Relaxed surfaces of TaNbS4 (Pm)

Miller indices refer to the conventional cell with roughly a = 5.8 Å, b = 3.4 Å, c = 7.0 Å, beta = 106.1°. A slab's termination, or an adsorbate's site, needn't be the most stable one. Unless it was free, the lattice is the bulk crystal's, which may come from another functional.

A (001) slab (2 Nb, 8 S and 2 Ta atoms), relaxed in RPBE with the first 4 atoms held:
12
Lattice="3.3126 0 0 0 5.757 0 0 0 24.098" pbc="T T F"
S 0 1.92 10.617
S 1.656 4.798 10.582
S 0 0.015 13.481
S 1.656 2.892 13.515
S 0 1.918 7.42
S 1.656 4.8 7.447
Ta 0 0.032 9.015
Nb 1.656 2.853 9.017
Nb 1.656 0.948 15.079
Ta 0 3.884 15.079
S 0 0.012 16.679
S 1.656 2.895 16.651

A (001) slab (2 Nb, 8 S and 2 Ta atoms), relaxed in RPBE with the first 6 atoms held:
12
Lattice="3.3126 0 0 0 5.757 0 0 0 24.098" pbc="T T F"
S 0 1.918 6.17
S 1.656 4.8 6.197
Ta 0 0.032 7.765
Nb 1.656 2.853 7.767
S 1.656 4.798 9.332
S 0 1.92 9.367
S 1.656 2.83 14.244
S 0 5.704 14.217
Nb 1.656 0.885 15.812
Ta 0 3.817 15.811
S 1.656 2.83 17.379
S 0 5.704 17.406

A (001) slab with H added as an adsorbate (1 H, 4 Nb, 16 S and 4 Ta atoms), relaxed in RPBE with the first 12 atoms held:
25
Lattice="-6.6252 0 0 -3.3126 -5.757 0 0 0 24.098" pbc="T T F"
S -6.625 -5.745 6.169
S -3.313 -5.745 6.169
S -4.969 -2.862 6.197
S -1.656 -2.862 6.197
Nb -8.282 -4.809 7.769
Nb -4.969 -4.809 7.769
Ta -6.625 -1.873 7.769
Ta -3.313 -1.873 7.769
S -4.969 -2.865 9.333
S -1.656 -2.865 9.333
S -6.625 -5.742 9.367
S -3.313 -5.742 9.367
S -6.533 -3.872 14.218
S -3.197 -3.872 14.218
S -1.552 -1.007 14.222
S -4.865 -0.989 14.395
Ta -6.414 -5.721 15.822
Ta -3.316 -5.721 15.822
Nb -4.865 -3.04 15.834
Nb -8.178 -2.919 15.817
S -4.865 -0.99 17.278
S -6.538 -3.878 17.444
S -3.192 -3.878 17.444
S -1.552 -1.008 17.433
H -4.865 -0.947 18.638

A (001) slab with H added as an adsorbate (1 H, 4 Nb, 16 S and 4 Ta atoms), relaxed in RPBE with the first 12 atoms held:
25
Lattice="-6.6252 0 0 -3.3126 -5.757 0 0 0 24.098" pbc="T T F"
S -6.625 -3.839 6.17
S -3.313 -3.839 6.17
S -4.969 -0.957 6.197
S -1.656 -0.957 6.197
Ta -6.625 -5.725 7.765
Ta -3.313 -5.725 7.765
Nb -8.282 -2.904 7.767
Nb -4.969 -2.904 7.767
S -4.969 -0.959 9.332
S -1.656 -0.959 9.332
S -6.625 -3.837 9.367
S -3.313 -3.837 9.367
S -8.267 -3.522 14.162
S -4.984 -3.522 14.162
S -6.625 -0.674 14.159
S -3.313 -0.664 14.322
Nb -8.385 -5.399 15.77
Nb -4.865 -5.399 15.77
Ta -3.313 -2.693 15.758
Ta -6.625 -2.566 15.752
S -3.313 -0.662 17.225
S -8.269 -3.515 17.373
S -4.982 -3.515 17.373
S -6.625 -0.675 17.383
H -3.313 -0.701 18.585

A (001) slab (4 Nb, 16 S and 4 Ta atoms), relaxed in RPBE with the first 12 atoms held:
24
Lattice="-6.6252 0 0 -3.3126 -5.757 0 0 0 24.098" pbc="T T F"
S -6.625 -5.745 6.169
S -3.313 -5.745 6.169
S -4.969 -2.862 6.197
S -1.656 -2.862 6.197
Nb -8.282 -4.809 7.769
Nb -4.969 -4.809 7.769
Ta -6.625 -1.873 7.769
Ta -3.313 -1.873 7.769
S -4.969 -2.865 9.333
S -1.656 -2.865 9.333
S -6.625 -5.742 9.367
S -3.313 -5.742 9.367
S -6.528 -3.647 14.146
S -3.213 -3.647 14.146
S -4.87 -0.766 14.183
S -1.558 -0.768 14.177
Ta -6.522 -5.529 15.744
Ta -3.219 -5.529 15.744
Nb -8.183 -2.713 15.744
Nb -4.87 -2.719 15.744
S -6.528 -3.647 17.343
S -3.213 -3.647 17.342
S -4.87 -0.766 17.306
S -1.558 -0.767 17.311
